Relaxed structures: Fm-3m ZrO2(110) on Pm-3m RbMnF3(110)

3 cells of ZrO2(110) on 1 of RbMnF3(110), with [1-1-2] along [1-10]; the film is strained by −4.5% and −4.5% in the plane and +4.0% along its normal. The learned potential PET-MAD placed the film on the substrate, for up to three pairs of terminations. DFT then relaxed up to 6 Å on each side of the interface, with the rest of the substrate held and the rest of the film rigid, and the same atoms of each slab alone.

The interface (42 F, 14 Mn, 66 O, 14 Rb and 33 Zr atoms), relaxed in r2SCAN+rVV10:
169
Lattice="5.9398 0 0 0 8.4002 0 0 0 53.76" pbc="T T F"
F 4.706 4.201 6.704
F 4.706 8.398 6.704
Rb 3.166 2.102 7.696
Rb 3.166 6.302 7.698
Mn 5.925 0.001 8.102
F 0.223 2.102 8.053
Mn 5.925 4.201 8.102
F 0.222 6.302 8.052
F 1.594 0 9.227
F 1.594 4.199 9.228
F 4.467 0 9.485
F 4.467 4.2 9.486
Mn 2.959 0.001 10.797
Rb 0.013 2.1 10.839
F 2.938 2.102 10.789
Mn 2.959 4.201 10.797
Rb 0.013 6.301 10.84
F 2.938 6.302 10.788
F 1.485 0 12.211
F 4.455 0 12.211
F 1.485 4.2 12.211
F 4.455 4.2 12.211
Mn 0 0 13.695
F 0 2.1 13.695
Rb 2.97 2.1 13.695
Mn 0 4.2 13.695
F 0 6.3 13.695
Rb 2.97 6.3 13.695
F 1.485 0 15.18
F 4.455 0 15.18
F 1.485 4.2 15.18
F 4.455 4.2 15.18
Mn 2.97 0 16.665
Rb 0 2.1 16.665
F 2.97 2.1 16.665
Mn 2.97 4.2 16.665
Rb 0 6.3 16.665
F 2.97 6.3 16.665
F 1.485 0 18.15
F 4.455 0 18.15
F 1.485 4.2 18.15
F 4.455 4.2 18.15
Mn 0 0 19.635
F 0 2.1 19.635
Rb 2.97 2.1 19.635
Mn 0 4.2 19.635
F 0 6.3 19.635
Rb 2.97 6.3 19.635
F 1.485 0 21.12
F 4.455 0 21.12
F 1.485 4.2 21.12
F 4.455 4.2 21.12
F 2.955 2.095 22.535
Rb 5.923 2.063 22.572
Mn 2.99 4.221 22.596
Rb 0.009 6.332 22.604
F 2.955 6.297 22.581
Mn 2.937 8.367 22.638
F 4.566 4.285 23.979
F 1.418 8.301 24.142
F 4.495 8.32 24.089
F 1.489 4.297 24.179
Rb 2.761 2.107 25.203
F 5.934 2.117 25.407
Rb 2.961 6.206 25.59
Mn 0.031 4.126 25.682
Mn 5.697 0.112 25.813
F 0.047 6.181 26.128
F 4.099 3.884 26.499
F 3.599 0.109 26.612
O 0.692 8.336 27.534
O 0.449 4.193 27.99
O 2.456 2.694 28.216
Zr 2.533 0.574 28.419
Zr 0.379 6.351 28.408
Zr 4.403 3.493 28.531
O 4.399 5.6 28.535
O 2.375 6.903 28.478
O 4.563 1.4 28.55
Zr 1.455 3.412 29.874
O 1.327 1.262 30.053
O 5.498 7.195 30.121
O 3.359 4.112 30.23
O 1.272 5.482 30.216
Zr 3.339 6.285 30.175
O 3.32 0 30.313
O 5.441 2.998 30.338
Zr 5.254 0.839 30.388
O 2.19 2.846 32.041
O 4.255 5.721 32.039
O 4.286 1.495 32.125
Zr 0.371 6.308 32.124
O 2.294 7.024 32.117
O 0.29 0.11 32.189
Zr 2.274 0.759 32.151
Zr 4.308 3.604 32.18
O 0.287 4.3 32.317
O 3.277 0.072 34.008
Zr 5.281 0.755 34.008
O 1.345 1.438 34.008
O 5.257 2.872 34.008
Zr 1.321 3.555 34.008
O 3.325 4.238 34.008
O 1.297 5.672 34.008
Zr 3.301 6.355 34.008
O 5.305 7.038 34.008
O 0.307 0.072 35.876
Zr 2.311 0.755 35.876
O 4.315 1.438 35.877
O 2.287 2.872 35.876
Zr 4.291 3.555 35.876
O 0.355 4.238 35.877
O 4.267 5.672 35.876
Zr 0.331 6.355 35.876
O 2.335 7.038 35.877
O 3.277 0.072 37.745
Zr 5.281 0.755 37.745
O 1.345 1.438 37.745
O 5.257 2.872 37.745
Zr 1.321 3.555 37.745
O 3.325 4.238 37.745
O 1.297 5.672 37.745
Zr 3.301 6.355 37.745
O 5.305 7.038 37.745
O 0.307 0.072 39.613
Zr 2.311 0.755 39.613
O 4.315 1.438 39.613
O 2.287 2.872 39.613
Zr 4.291 3.555 39.613
O 0.355 4.238 39.613
O 4.267 5.672 39.613
Zr 0.331 6.355 39.613
O 2.335 7.038 39.613
O 3.277 0.072 41.481
Zr 5.281 0.755 41.481
O 1.345 1.438 41.482
O 5.257 2.872 41.481
Zr 1.321 3.555 41.481
O 3.325 4.238 41.482
O 1.297 5.672 41.481
Zr 3.301 6.355 41.481
O 5.305 7.038 41.482
O 0.314 0.068 43.341
Zr 2.312 0.753 43.277
O 4.321 1.435 43.342
O 2.294 2.868 43.341
Zr 4.292 3.553 43.277
O 0.361 4.235 43.342
O 4.274 5.668 43.341
Zr 0.332 6.353 43.277
O 2.341 7.035 43.342
O 3.275 0.075 45.196
O 1.335 1.447 45.201
O 5.255 2.875 45.196
O 3.315 4.247 45.201
O 1.295 5.675 45.196
O 5.295 7.047 45.201
Zr 5.278 0.758 45.363
Zr 1.318 3.558 45.363
Zr 3.298 6.358 45.363
Zr 2.308 0.756 46.86
Zr 4.288 3.556 46.86
Zr 0.328 6.356 46.86
O 0.335 0.052 47.126
O 4.291 1.453 47.118
O 2.315 2.853 47.126
O 0.331 4.253 47.118
O 4.295 5.653 47.126
O 2.311 7.053 47.118

The strained slab of Fm-3m ZrO2(110) alone (66 O and 33 Zr atoms), relaxed in r2SCAN+rVV10:
99
Lattice="5.9398 0 0 0 8.4002 0 0 0 32" pbc="T T F"
O 0.29 0.011 6.609
O 4.252 1.409 6.609
O 2.27 2.811 6.609
O 0.292 4.209 6.609
O 4.25 5.611 6.609
O 2.272 7.009 6.609
Zr 2.271 0.71 6.854
Zr 4.251 3.51 6.854
Zr 0.291 6.31 6.854
Zr 5.241 0.71 8.362
Zr 1.281 3.51 8.362
Zr 3.261 6.31 8.362
O 3.24 0.025 8.526
O 1.302 1.395 8.525
O 5.22 2.825 8.526
O 3.281 4.195 8.525
O 1.26 5.625 8.526
O 5.261 6.995 8.525
O 0.263 0.03 10.39
Zr 2.27 0.71 10.449
O 4.277 1.391 10.39
O 2.243 2.83 10.39
Zr 4.25 3.51 10.449
O 0.317 4.191 10.39
O 4.223 5.63 10.39
Zr 0.29 6.31 10.449
O 2.297 6.992 10.39
O 3.236 0.028 12.262
Zr 5.24 0.71 12.262
O 1.304 1.394 12.262
O 5.215 2.828 12.262
Zr 1.28 3.51 12.262
O 3.284 4.194 12.262
O 1.256 5.628 12.262
Zr 3.26 6.31 12.262
O 5.264 6.994 12.262
O 0.266 0.028 14.13
Zr 2.27 0.71 14.13
O 4.274 1.394 14.131
O 2.245 2.828 14.13
Zr 4.25 3.51 14.13
O 0.314 4.194 14.131
O 4.226 5.628 14.13
Zr 0.29 6.31 14.13
O 2.294 6.994 14.131
O 3.236 0.028 15.999
Zr 5.24 0.71 15.998
O 1.304 1.394 15.999
O 5.215 2.828 15.999
Zr 1.28 3.51 15.998
O 3.284 4.194 15.999
O 1.256 5.628 15.999
Zr 3.26 6.31 15.998
O 5.264 6.994 15.999
O 0.266 0.028 17.867
Zr 2.27 0.71 17.867
O 4.274 1.394 17.867
O 2.245 2.828 17.867
Zr 4.25 3.51 17.867
O 0.314 4.194 17.867
O 4.226 5.628 17.867
Zr 0.29 6.31 17.867
O 2.294 6.994 17.867
O 3.236 0.028 19.735
Zr 5.24 0.71 19.735
O 1.304 1.394 19.736
O 5.215 2.828 19.735
Zr 1.28 3.51 19.735
O 3.284 4.194 19.736
O 1.256 5.628 19.735
Zr 3.26 6.31 19.735
O 5.264 6.994 19.736
Zr 2.271 0.709 21.531
Zr 4.251 3.509 21.531
Zr 0.291 6.309 21.531
O 0.273 0.023 21.595
O 4.28 1.391 21.596
O 2.253 2.823 21.595
O 0.32 4.191 21.596
O 4.233 5.623 21.595
O 2.3 6.991 21.596
O 3.234 0.03 23.45
O 5.214 2.83 23.45
O 1.254 5.63 23.45
O 1.294 1.402 23.455
O 3.274 4.202 23.455
O 5.254 7.002 23.455
Zr 5.237 0.713 23.617
Zr 1.277 3.513 23.617
Zr 3.257 6.313 23.617
Zr 2.267 0.711 25.114
Zr 4.247 3.511 25.114
Zr 0.287 6.311 25.114
O 0.294 0.008 25.38
O 4.25 1.409 25.372
O 2.273 2.808 25.38
O 0.29 4.209 25.372
O 4.254 5.608 25.38
O 2.27 7.009 25.372
